Relaxed surfaces of CsGa3Pt4 (P4/mmm)

Miller indices refer to the conventional cell with roughly a = 4.1 Å, c = 10.6 Å. A slab's termination, or an adsorbate's site, needn't be the most stable one. Unless it was free, the lattice is the bulk crystal's, which may come from another functional.

A (001) slab (4 Cs, 12 Ga and 16 Pt atoms), relaxed in r2SCAN+rVV10:
32
Lattice="5.7786 0 0 0 5.7786 0 0 0 36.7661" pbc="T T F"
Cs 0 0 8.258
Ga 2.889 0 10.401
Ga 0 2.889 10.401
Pt 1.445 1.445 11.794
Pt 4.334 1.445 11.794
Pt 1.445 4.334 11.794
Pt 4.334 4.334 11.794
Ga 0 0 13.283
Ga 2.889 2.889 13.284
Pt 1.445 1.445 14.781
Pt 4.334 1.445 14.781
Pt 1.445 4.334 14.781
Pt 4.334 4.334 14.781
Ga 2.889 0 16.165
Ga 0 2.889 16.165
Cs 0 0 18.382
Cs 2.889 2.889 18.384
Ga 2.889 0 20.601
Ga 0 2.889 20.601
Pt 1.445 1.445 21.985
Pt 4.334 1.445 21.985
Pt 1.445 4.334 21.985
Pt 4.334 4.334 21.985
Ga 0 0 23.482
Ga 2.889 2.889 23.484
Pt 1.444 1.444 24.972
Pt 4.334 1.444 24.972
Pt 1.444 4.334 24.972
Pt 4.334 4.334 24.972
Ga 2.889 0 26.366
Ga 0 2.889 26.366
Cs 2.889 2.889 28.508

A (101) slab (6 Cs, 18 Ga and 24 Pt atoms), relaxed in r2SCAN+rVV10 with the first 18 atoms held:
48
Lattice="8.1722 0 0 0 10.9816 0 0 0 27.7581" pbc="T T F"
Ga 0 3.21 11.983
Ga 4.086 3.21 11.983
Pt 2.043 4.594 12.537
Pt 6.129 4.594 12.537
Ga 2.043 10.767 12.811
Ga 6.129 10.767 12.811
Pt 0 1.066 13.324
Pt 4.086 1.066 13.324
Cs 0 7.941 13.879
Cs 4.086 7.941 13.879
Pt 0 3.834 14.434
Pt 4.086 3.834 14.434
Ga 2.043 5.115 14.947
Ga 6.129 5.115 14.947
Pt 2.043 0.306 15.221
Pt 6.129 0.306 15.221
Ga 0 1.69 15.775
Ga 4.086 1.69 15.775
Ga 0 4.757 8.22
Ga 1.901 2.517 8.72
Ga 6.271 2.517 8.72
Pt 2.211 4.953 9.037
Pt 5.961 4.953 9.037
Cs 0 9.374 9.432
Pt 4.086 3.012 9.549
Cs 4.086 10.178 9.643
Pt 0 1.633 9.839
Pt 0 5.337 10.727
Pt 4.086 5.469 10.891
Ga 2.03 6.686 10.991
Ga 6.142 6.686 10.991
Pt 2.117 1.806 11.407
Pt 6.055 1.806 11.407
Pt 1.969 3.094 16.352
Pt 6.203 3.094 16.352
Ga 2.056 9.195 16.767
Ga 6.116 9.195 16.767
Pt 0 10.413 16.868
Pt 4.086 10.545 17.031
Pt 4.086 3.267 17.919
Cs 0 5.704 18.115
Pt 0 1.888 18.209
Cs 4.086 6.507 18.326
Pt 1.875 10.929 18.721
Pt 6.297 10.929 18.721
Ga 2.185 2.383 19.038
Ga 5.987 2.383 19.038
Ga 4.086 0.143 19.538

A (213) slab (7 Cs, 21 Ga and 28 Pt atoms), relaxed in r2SCAN+rVV10 with the first 21 atoms held:
56
Lattice="9.1368 0 0 -1.8274 11.5737 0 0 0 27.4947" pbc="T T F"
Pt 8.223 0.287 11.606
Ga 6.396 1.935 11.757
Pt 3.655 8.802 12.213
Ga 1.827 10.547 12.312
Pt 1.827 0.719 12.411
Ga -0.914 7.586 12.867
Pt 6.396 9.234 13.018
Cs 5.482 5.193 13.117
Pt 4.568 1.152 13.215
Ga 2.741 2.801 13.366
Pt 0 9.667 13.823
Ga 7.309 11.413 13.921
Pt 7.309 1.585 14.02
Ga 4.568 8.451 14.477
Pt 2.741 10.1 14.627
Cs 1.827 6.059 14.726
Pt 0.914 2.018 14.825
Ga 8.223 3.666 14.975
Pt 5.482 10.533 15.432
Ga 5.482 0.705 15.531
Pt 3.655 2.45 15.629
Cs 7.092 1.019 7.667
Pt 5.434 9.199 8.221
Ga 6.249 6.758 8.466
Pt -0.516 6.656 8.633
Ga 0.153 8.959 8.931
Ga 3.104 9.627 9.02
Pt 2.018 7.346 9.115
Pt -1.647 10.477 9.307
Cs 3.717 3.509 9.512
Pt 4.517 7.374 10.012
Pt 1.113 10.993 9.956
Ga 1.009 1.002 10.137
Pt 7.305 7.897 10.638
Ga 5.516 9.699 10.699
Pt 3.673 11.405 10.786
Cs -0.169 4.369 11.178
Ga 2.673 6.59 11.419
Pt 0.902 8.351 11.458
Ga 0.914 9.336 16.091
Pt -0.925 10.924 16.231
Pt 6.372 2.953 16.369
Ga 4.458 4.605 16.639
Cs 7.289 6.902 16.691
Pt 1.834 11.397 17.055
Ga 1.81 1.488 17.177
Pt -0.017 3.288 17.237
Ga 6.347 10.243 17.731
Pt 6.27 0.277 17.852
Pt 2.687 3.594 18.104
Pt 8.963 0.804 18.451
Ga 0.885 5.113 18.522
Ga 4.311 1.592 18.677
Ga 7.29 2.509 18.771
Pt 5.262 3.805 18.836
Cs 3.238 8.412 18.881

A (223) slab (9 Cs, 27 Ga and 36 Pt atoms), relaxed in r2SCAN+rVV10 with the first 26 atoms held:
72
Lattice="5.7786 0 0 2.8893 22.1524 0 0 0 28.1392" pbc="T T F"
Ga 5.779 6.202 11.972
Ga 5.779 14.071 12.178
Ga 5.779 21.939 12.384
Pt 1.445 4.366 12.762
Pt 4.334 4.366 12.762
Cs 2.889 8.25 12.843
Pt 4.334 12.133 12.925
Pt 7.223 12.133 12.925
Ga 2.889 16.713 13.302
Ga 5.779 2.429 13.508
Ga 5.779 10.298 13.714
Pt 4.334 14.877 14.091
Pt 7.223 14.877 14.091
Cs 5.779 18.761 14.173
Pt 1.445 0.492 14.254
Pt 4.334 0.492 14.254
Ga 2.889 5.071 14.631
Ga 2.889 12.94 14.837
Ga 2.889 20.809 15.043
Pt 1.445 3.236 15.421
Pt 4.334 3.236 15.421
Cs 5.779 7.119 15.502
Pt 1.445 11.003 15.583
Pt 4.334 11.003 15.583
Ga 5.779 15.582 15.961
Ga 2.889 1.299 16.167
Cs 5.778 21.369 8.144
Ga 5.779 4.531 8.273
Pt 4.324 16.838 8.736
Pt 7.233 16.838 8.736
Ga 5.779 14.833 8.825
Pt 1.516 2.75 9.002
Pt 4.262 2.75 9.002
Ga 2.889 7.18 9.247
Cs 5.779 9.754 9.318
Ga 2.89 15.038 9.577
Ga 5.778 0.969 9.651
Pt 1.427 5.462 10.079
Pt 4.351 5.461 10.079
Pt 4.411 13.229 10.216
Pt 7.146 13.229 10.216
Ga 5.779 17.882 10.461
Ga 2.889 3.558 10.889
Ga 2.889 11.479 11.039
Cs 2.89 19.869 11.329
Pt 4.344 16.053 11.486
Pt 7.213 16.053 11.486
Pt 1.435 1.58 11.599
Pt 4.344 1.58 11.599
Pt 4.406 13.674 16.677
Pt 7.151 13.674 16.677
Pt 4.331 21.502 16.864
Pt 7.226 21.502 16.864
Ga 5.779 4.059 17.32
Ga 2.889 10.076 17.347
Cs 2.889 17.457 17.416
Ga 5.779 10.213 17.459
Ga 5.779 19.735 17.922
Pt 1.506 2.23 18.081
Pt 4.273 2.23 18.081
Ga 2.889 13.87 18.625
Pt 4.354 11.84 18.701
Pt 7.203 11.84 18.701
Ga 5.778 0.431 18.752
Ga 5.779 7.178 19.035
Pt 1.513 9.049 19.104
Pt 4.266 9.049 19.103
Ga 2.889 0.689 19.532
Pt 4.337 20.833 19.64
Pt 7.219 20.833 19.64
Cs 2.889 5.043 19.757
Cs 5.779 13.79 21.058

A (223) slab (13 Cs, 39 Ga and 52 Pt atoms), relaxed in r2SCAN+rVV10 with the first 26 atoms held:
104
Lattice="5.7786 0 0 2.8893 22.1524 0 0 0 33.4571" pbc="T T F"
Ga 2.889 5.071 14.631
Ga 2.889 12.94 14.837
Ga 2.889 20.809 15.043
Pt 1.445 3.236 15.421
Pt 4.334 3.236 15.421
Cs 5.779 7.119 15.502
Pt 1.445 11.003 15.583
Pt 4.334 11.003 15.583
Ga 5.779 15.582 15.961
Ga 2.889 1.299 16.167
Ga 2.889 9.167 16.373
Pt 4.334 13.747 16.75
Pt 7.223 13.747 16.75
Cs 2.889 17.63 16.832
Pt 4.334 21.514 16.913
Pt 7.223 21.514 16.913
Ga 5.779 3.941 17.29
Ga 5.779 11.809 17.496
Ga 5.779 19.678 17.702
Pt 1.445 2.105 18.08
Pt 4.334 2.105 18.08
Cs 2.889 5.989 18.161
Pt 1.445 9.872 18.242
Pt 4.334 9.872 18.242
Ga 2.889 14.452 18.62
Ga 5.779 0.168 18.826
Cs 5.778 21.379 8.192
Ga 5.779 4.57 8.282
Pt 4.324 16.909 8.796
Pt 7.233 16.909 8.796
Ga 5.779 14.907 8.866
Pt 1.526 2.801 9.028
Pt 4.252 2.801 9.028
Ga 2.889 7.199 9.205
Cs 5.779 9.819 9.273
Ga 2.89 15.12 9.649
Ga 5.778 1.024 9.665
Pt 1.429 5.498 10.084
Pt 4.349 5.498 10.085
Pt 4.41 13.299 10.253
Pt 7.148 13.299 10.253
Ga 5.779 17.91 10.532
Ga 2.889 3.61 10.941
Ga 2.889 11.514 11.007
Cs 2.89 19.9 11.339
Pt 1.444 1.61 11.609
Pt 4.334 1.61 11.609
Pt 4.325 16.124 11.581
Pt 7.233 16.124 11.581
Ga 5.779 6.328 11.925
Ga 5.779 14.137 12.207
Ga 5.779 21.946 12.373
Cs 2.889 8.323 12.741
Pt 1.413 4.435 12.784
Pt 4.365 4.435 12.784
Pt 4.336 12.152 12.906
Pt 7.221 12.152 12.906
Ga 2.889 16.828 13.443
Ga 5.779 2.446 13.496
Ga 5.779 10.321 13.684
Pt 4.315 14.901 14.121
Pt 7.242 14.901 14.121
Cs 5.779 18.795 14.128
Pt 1.445 0.494 14.254
Pt 4.334 0.494 14.254
Ga 5.779 7.954 18.857
Pt 4.335 12.597 19.428
Pt 7.222 12.597 19.428
Cs 5.779 16.42 19.645
Pt 4.328 20.394 19.556
Pt 7.229 20.394 19.556
Ga 2.889 2.757 19.971
Ga 2.889 10.63 20.148
Ga 2.889 18.489 20.283
Cs 5.779 4.833 20.701
Pt 1.453 8.555 20.741
Pt 4.325 8.555 20.741
Pt 1.387 1.051 20.809
Pt 4.392 1.051 20.809
Ga 5.779 13.084 21.378
Ga 5.779 21.25 21.459
Pt 4.409 11.17 22.013
Pt 7.148 11.17 22.013
Pt 4.328 19.267 22.115
Pt 7.229 19.267 22.115
Ga 2.889 7.518 22.468
Ga 5.779 7.734 22.598
Ga 5.779 1.927 22.767
Cs 2.889 15.055 22.801
Ga 5.779 17.52 23.215
Pt 1.506 0.022 23.4
Pt 4.273 0.022 23.4
Pt 1.461 9.215 23.933
Pt 4.318 9.215 23.933
Ga 5.779 4.461 23.979
Ga 2.889 11.283 23.96
Ga 2.889 20.346 23.988
Pt 1.493 6.354 24.127
Pt 4.285 6.354 24.127
Ga 5.778 20.605 24.819
Pt 4.328 18.608 24.915
Pt 7.229 18.608 24.915
Cs 2.889 2.698 25.273
Cs 5.779 10.862 26.435

A (212) slab (7 Cs, 21 Ga and 28 Pt atoms), relaxed in r2SCAN+rVV10 with the first 21 atoms held:
56
Lattice="9.1368 0 0 1.8274 10.8285 0 0 0 28.2747" pbc="T T F"
Cs 3.655 2.467 11.987
Ga 9.137 7.881 11.987
Ga 6.396 4.87 12.096
Pt 7.309 9.593 12.344
Pt 4.568 6.478 12.49
Pt 10.05 9.901 13.204
Pt 7.309 6.786 13.35
Ga 6.396 0.681 13.598
Cs 9.137 3.084 13.707
Ga 5.482 8.498 13.707
Ga 2.741 5.487 13.816
Pt 3.655 10.21 14.064
Pt 10.05 7.095 14.21
Pt 6.396 10.518 14.924
Pt 3.655 7.403 15.071
Ga 2.741 1.297 15.318
Cs 5.482 3.7 15.427
Ga 1.827 9.115 15.427
Ga 8.223 6.104 15.536
Pt 9.137 10.826 15.784
Pt 6.396 7.711 15.931
Cs 3.614 10.605 7.746
Pt 9.349 5.317 8.266
Ga 4.546 3.95 8.409
Ga 7.327 6.596 8.519
Ga 10.302 7.483 8.74
Pt 2.778 5.431 9.035
Pt 5.691 8.245 9.149
Cs 7.401 1.795 9.762
Pt 8.376 8.694 9.753
Pt 5.49 5.585 9.914
Ga 6.478 10.283 10.137
Ga 3.675 7.372 10.249
Ga 1.004 4.221 10.34
Pt 1.828 9.012 10.601
Pt 8.234 5.809 10.821
Pt 4.582 9.359 11.495
Pt 1.847 6.192 11.659
Ga 0.903 0.082 11.871
Pt 0.868 0.301 16.579
Pt 9.146 7.995 16.818
Ga 7.299 9.744 17.072
Ga 4.58 6.756 17.273
Pt 3.489 0.411 17.429
Cs 1.813 4.497 17.465
Pt 2.729 8.324 17.619
Ga 8.266 1.691 17.667
Pt 6.119 0.886 18.486
Pt 5.515 8.617 18.507
Pt 1.57 1.468 19.006
Pt 10.404 10.382 18.961
Ga 10.1 7.856 19.231
Pt 8.049 9.065 19.269
Ga 3.682 9.911 19.341
Ga 4.012 1.763 19.402
Cs 7.059 5.403 19.731

A (210) slab (7 Cs, 21 Ga and 28 Pt atoms), relaxed in r2SCAN+rVV10 with the first 20 atoms held:
56
Lattice="9.1368 0 0 0 10.1931 0 0 0 29.1715" pbc="T T F"
Cs 5.482 0 12.758
Pt 0.914 3.606 12.758
Ga 5.482 5.097 12.758
Pt 0.914 6.587 12.758
Ga 8.223 2.225 13.672
Pt 3.655 3.606 13.672
Pt 3.655 6.587 13.672
Ga 8.223 7.968 13.672
Cs 1.827 0 14.586
Pt 6.396 3.606 14.586
Ga 1.827 5.097 14.586
Pt 6.396 6.587 14.586
Ga 4.568 2.225 15.499
Pt 0 3.606 15.499
Pt 0 6.587 15.499
Ga 4.568 7.968 15.499
Cs 7.309 0 16.413
Pt 2.741 3.606 16.413
Ga 7.309 5.097 16.413
Pt 2.741 6.587 16.413
Ga 1.031 2.59 8.014
Cs 3.573 9.854 8.51
Pt 8.375 3.797 9.047
Ga 3.594 5.157 9.127
Pt 6.021 5.162 9.109
Pt 8.431 6.508 9.201
Ga 6.331 2.664 9.604
Ga 6.362 7.617 9.659
Pt 1.879 3.645 10.01
Pt 1.829 6.563 10.073
Cs 8.976 10.167 10.513
Pt 4.548 3.599 10.971
Ga 0.01 5.068 11.022
Pt 4.563 6.641 10.991
Ga 2.72 2.173 11.812
Pt 7.272 3.573 11.829
Pt 7.282 6.628 11.843
Ga 2.705 8.027 11.825
Ga 0.95 2.166 17.347
Pt 5.509 3.565 17.328
Pt 5.519 6.62 17.342
Ga 0.935 8.02 17.36
Ga 3.645 5.125 18.149
Pt 8.229 3.553 18.18
Pt 8.243 6.594 18.201
Cs 3.816 0.026 18.658
Pt 1.825 3.63 19.098
Pt 1.775 6.548 19.162
Ga 6.429 2.576 19.512
Ga 6.46 7.529 19.567
Pt 4.361 3.685 19.97
Ga 0.061 5.036 20.044
Pt 6.771 5.031 20.062
Pt 4.417 6.396 20.125
Cs 0.081 0.339 20.662
Ga 2.624 7.603 21.157

A (212) slab (7 Cs, 21 Ga and 28 Pt atoms), relaxed in r2SCAN+rVV10:
56
Lattice="9.1368 0 0 1.8274 10.8285 0 0 0 27.7071" pbc="T T F"
Cs 2.016 0.704 8.024
Ga 9.968 7.73 8.433
Pt 9.35 5.364 8.451
Pt 3.135 8.218 8.534
Ga 4.473 3.876 8.74
Ga 7.253 6.5 8.771
Pt 2.771 5.455 9.238
Pt 5.607 8.185 9.351
Cs 7.411 1.739 9.768
Pt 8.292 8.571 9.98
Pt 5.505 5.496 10.22
Ga 6.493 10.254 10.246
Ga 1.015 4.21 10.472
Ga 3.695 7.239 10.744
Pt 1.793 8.984 10.728
Pt 8.242 5.72 11.059
Pt 4.604 9.39 11.673
Ga 0.877 0.086 11.935
Cs 3.638 2.458 11.995
Pt 1.856 6.048 11.971
Ga 9.182 7.791 12.182
Ga 6.431 4.671 12.348
Pt 7.337 9.558 12.472
Pt 4.6 6.305 12.855
Pt 10.036 9.919 13.267
Ga 6.419 0.799 13.498
Pt 7.312 6.698 13.544
Cs 9.137 3.084 13.854
Ga 5.482 8.498 13.854
Ga 2.718 5.369 14.21
Pt 3.653 10.298 14.163
Pt 10.065 7.077 14.44
Pt 6.364 10.691 14.852
Pt 3.627 7.438 15.236
Ga 2.705 1.496 15.359
Ga 1.782 9.205 15.525
Pt 7.281 0.12 15.736
Cs 5.499 3.709 15.712
Ga 8.26 6.082 15.772
Pt 6.36 7.606 16.034
Pt 0.894 0.447 16.648
Pt 9.171 8.012 16.979
Ga 7.269 9.757 16.963
Ga 8.122 1.958 17.235
Pt 3.632 0.671 17.487
Ga 4.472 6.741 17.461
Pt 2.673 8.425 17.727
Cs 1.726 4.428 17.939
Pt 5.357 8.811 18.356
Pt 6.366 0.713 18.469
Ga 3.711 10.496 18.936
Ga 4.664 2.292 18.967
Pt 7.83 8.778 19.173
Pt 8.924 0.804 19.256
Ga 10.133 9.266 19.274
Cs 7.121 5.464 19.683

A (211) slab (14 Cs, 42 Ga and 56 Pt atoms), relaxed in r2SCAN+rVV10:
112
Lattice="10.9816 0 0 6.0815 17.2319 0 0 0 28.9707" pbc="T T F"
Cs 9 0.893 7.142
Ga 4.842 5.177 8.535
Ga 7.625 13.621 8.509
Pt 7.591 8.747 8.635
Ga 9.539 7.34 9.043
Ga 9.291 10.36 9.145
Cs 4.235 11.754 9.106
Pt 11.964 13.903 9.069
Pt 11.53 16.609 9.142
Ga 6.083 1.708 9.216
Pt 9.355 4.994 9.249
Ga 13.789 15.423 9.301
Pt 6.734 6.333 9.381
Pt 9.481 14.84 9.4
Cs 1.45 3.407 9.533
Pt 8.18 2.764 9.927
Pt 11.295 11.484 9.906
Ga 9.206 17.113 10.101
Pt 5.616 3.811 10.377
Ga 5.877 8.445 10.39
Pt 8.572 12.384 10.371
Pt 10.64 8.797 10.669
Pt 7.549 0.148 10.771
Ga 9.663 1.364 11.222
Ga 7.789 4.967 11.165
Pt 7.797 9.815 11.247
Ga 12.708 10.019 11.215
Ga 10.714 13.573 11.182
Pt 4.795 1.18 11.32
Cs 2.879 6.688 11.314
Cs 6.076 15.294 11.415
Pt 10.043 6.212 11.524
Pt 12.952 14.768 11.611
Pt 7.099 7.155 12.163
Pt 10.1 15.819 12.158
Ga 4.199 3.359 12.348
Ga 7.151 11.935 12.331
Pt 9.291 3.485 12.484
Pt 12.282 12.111 12.484
Ga 9.25 8.348 12.717
Ga 12.3 16.928 12.856
Ga 14.39 13.302 12.989
Pt 6.283 4.52 13.076
Ga 11.328 4.766 13.052
Pt 9.212 13.157 13.083
Pt 8.449 0.876 13.332
Pt 11.425 9.538 13.304
Cs 1.537 1.36 13.431
Cs 4.538 9.936 13.491
Pt 5.547 1.925 13.913
Pt 8.56 10.534 13.865
Ga 5.787 6.677 14.207
Pt 10.713 6.882 14.181
Ga 8.736 15.325 14.167
Pt 13.871 15.44 14.159
Ga 7.805 3.049 14.492
Ga 10.779 11.709 14.479
Pt 7.87 7.875 14.79
Ga 12.797 8.081 14.764
Pt 10.794 16.55 14.811
Ga 15.929 16.665 14.804
Pt 10.023 4.224 15.106
Pt 13.036 12.833 15.058
Cs 3.063 4.821 15.48
Cs 6.065 13.397 15.54
Pt 10.134 13.881 15.639
Pt 7.159 5.22 15.667
Pt 9.371 1.6 15.888
Ga 7.255 9.991 15.919
Pt 12.3 10.237 15.895
Ga 4.193 1.456 15.982
Ga 12.365 15.061 16.115
Ga 9.333 6.41 16.254
Pt 6.301 2.646 16.487
Pt 9.292 11.272 16.487
Ga 11.433 2.822 16.64
Ga 14.385 11.398 16.623
Pt 11.485 7.602 16.807
Pt 14.565 16.171 16.813
Pt 8.54 8.546 17.447
Pt 11.713 17.221 17.359
Cs 7.607 16.695 17.556
Pt 10.786 4.942 17.724
Cs 4.723 8.07 17.657
Ga 8.92 13.393 17.749
Pt 13.788 13.577 17.65
Ga 7.869 1.185 17.789
Ga 5.875 4.738 17.756
Ga 10.794 9.791 17.806
Pt 11.034 14.609 18.2
Pt 7.943 5.96 18.302
Pt 10.012 2.374 18.6
Ga 12.706 6.312 18.58
Pt 12.968 10.946 18.593
Ga 15.459 14.876 18.87
Pt 10.404 11.993 19.044
Pt 7.288 3.273 19.065
Cs 6.151 11.351 19.438
Pt 11.849 8.424 19.59
Pt 15.184 17.149 19.571
Pt 9.228 9.763 19.722
Ga 10.876 16.566 19.67
Ga 9.292 4.397 19.826
Ga 12.501 13.05 19.755
Pt 13.135 15.38 19.829
Pt 6.62 0.855 19.901
Cs 3.366 3.004 19.865
Ga 9.045 7.417 19.928
Pt 10.993 6.01 20.336
Ga 13.742 9.58 20.435
Ga 10.958 1.136 20.462
Cs 9.584 13.865 21.829
